Relaxed surfaces of PtMg3 (Pm-3m)

Miller indices refer to the conventional cell with roughly a = 4.2 Å. A slab's termination, or an adsorbate's site, needn't be the most stable one. Unless it was free, the lattice is the bulk crystal's, which may come from another functional.

A (110) slab (15 Mg and 5 Pt atoms), relaxed in r2SCAN:
20
Lattice="4.1319 0 0 0 5.8434 0 0 0 28.9286" pbc="T T F"
Mg 2.066 3.061 7.34
Mg 0 0.15 8.395
Pt 0 3.066 8.882
Mg 2.066 4.543 10.046
Mg 2.066 1.592 10.051
Pt 0 0.148 11.499
Mg 0 3.07 11.592
Mg 2.066 1.598 12.999
Mg 2.066 4.544 12.997
Mg 0 0.148 14.464
Pt 0 3.07 14.464
Mg 2.066 1.598 15.929
Mg 2.066 4.544 15.931
Mg 0 3.07 17.336
Pt 0 0.148 17.429
Mg 2.066 1.592 18.878
Mg 2.066 4.543 18.883
Pt 0 3.066 20.047
Mg 0 0.15 20.534
Mg 2.066 3.061 21.589

A (110) slab (15 Mg and 5 Pt atoms), relaxed in r2SCAN with the first 8 atoms held:
20
Lattice="4.1319 0 0 0 5.8434 0 0 0 27.4677" pbc="T T F"
Mg 2.066 1.461 11.543
Mg 2.066 4.383 11.543
Mg 0 0 13.003
Pt 0 2.922 13.003
Mg 2.066 1.461 14.464
Mg 2.066 4.383 14.464
Pt 0 0 15.925
Mg 0 2.922 15.925
Mg 0 0 7.068
Pt 0 2.922 7.573
Mg 2.066 1.479 8.546
Mg 2.066 4.365 8.546
Pt 0 0 10.122
Mg 0 2.922 10.148
Mg 2.066 1.472 17.373
Mg 2.066 4.371 17.373
Mg 0 0 18.787
Pt 0 2.922 18.914
Mg 2.066 1.549 20.275
Mg 2.066 4.295 20.275

A (221) slab (24 Mg and 8 Pt atoms), relaxed in r2SCAN with the first 10 atoms held:
32
Lattice="5.8434 0 0 2.9217 8.7651 0 0 0 25.3385" pbc="T T F"
Mg 1.461 4.383 11.292
Mg 4.383 4.383 11.292
Mg 2.922 1.948 11.981
Pt 5.843 1.948 11.981
Mg 4.383 8.278 12.669
Mg 7.304 8.278 12.669
Mg 2.922 5.843 13.358
Pt 5.843 5.843 13.358
Mg 1.461 3.409 14.047
Mg 4.383 3.409 14.047
Mg 2.959 1.397 7.468
Mg 2.92 7.912 7.742
Pt 5.849 7.655 8.171
Mg 4.342 5.374 8.439
Mg 7.348 5.37 8.439
Mg 5.842 2.837 9.102
Pt 2.922 3.127 9.363
Mg 1.465 0.474 9.913
Mg 4.396 0.466 9.926
Pt 2.924 6.822 10.649
Mg 5.846 6.788 10.657
Pt 2.92 0.969 14.689
Mg 5.842 1.004 14.681
Mg 4.38 7.318 15.425
Mg 7.292 7.325 15.413
Pt 2.921 4.665 15.975
Mg 5.844 4.954 16.236
Mg 1.501 2.418 16.899
Mg 4.339 2.421 16.899
Pt 5.838 0.136 17.168
Mg 5.846 8.644 17.597
Mg 2.886 6.394 17.87

A (100) slab (24 Mg and 8 Pt atoms), relaxed in r2SCAN with the first 12 atoms held:
32
Lattice="4.1319 0 0 0 8.2639 0 0 0 30.8477" pbc="T T F"
Pt 0 0 13.358
Mg 2.066 2.066 13.358
Pt 0 4.132 13.358
Mg 2.066 6.198 13.358
Mg 2.066 0 15.424
Mg 0 2.066 15.424
Mg 2.066 4.132 15.424
Mg 0 6.198 15.424
Pt 0 0 17.49
Mg 2.066 2.066 17.49
Pt 0 4.132 17.49
Mg 2.066 6.198 17.49
Mg 0 6.2 7.185
Mg 2.066 0.529 7.939
Mg 2.066 3.603 7.937
Pt 0 4.535 9.293
Mg 2.066 6.198 9.289
Pt 0 7.861 9.295
Mg 0 2.066 10.1
Mg 2.066 0.134 11.255
Mg 2.066 3.999 11.255
Mg 0 6.198 11.439
Mg 0 2.066 19.409
Mg 2.066 4.265 19.593
Mg 2.066 8.131 19.592
Mg 0 6.198 20.747
Pt 0 0.403 21.555
Mg 2.066 2.066 21.559
Pt 0 3.729 21.552
Mg 2.066 4.661 22.908
Mg 2.066 7.735 22.91
Mg 0 2.068 23.663

A (111) slab (21 Mg and 7 Pt atoms), relaxed in r2SCAN:
28
Lattice="5.8434 0 0 2.9217 5.0606 0 0 0 28.6334" pbc="T T F"
Mg 4.409 2.546 7.101
Mg 7.277 2.546 7.101
Mg 5.843 5.03 7.101
Pt 0 0 7.41
Mg 1.463 0.845 9.543
Mg 4.38 0.845 9.543
Mg 2.922 3.371 9.543
Pt 5.843 3.374 9.542
Pt 2.922 1.687 11.93
Mg 5.843 1.69 11.924
Mg 4.385 4.216 11.924
Mg 7.302 4.216 11.924
Pt 0 0 14.317
Mg 2.922 0 14.317
Mg 1.461 2.53 14.317
Mg 4.383 2.53 14.317
Mg 1.463 0.845 16.709
Mg 4.38 0.845 16.709
Mg 2.922 3.371 16.709
Pt 5.843 3.374 16.703
Pt 2.922 1.687 19.091
Mg 5.843 1.69 19.09
Mg 4.385 4.216 19.09
Mg 7.302 4.216 19.09
Pt 0 0 21.224
Mg 2.922 0.031 21.533
Mg 1.488 2.515 21.533
Mg 4.356 2.515 21.533
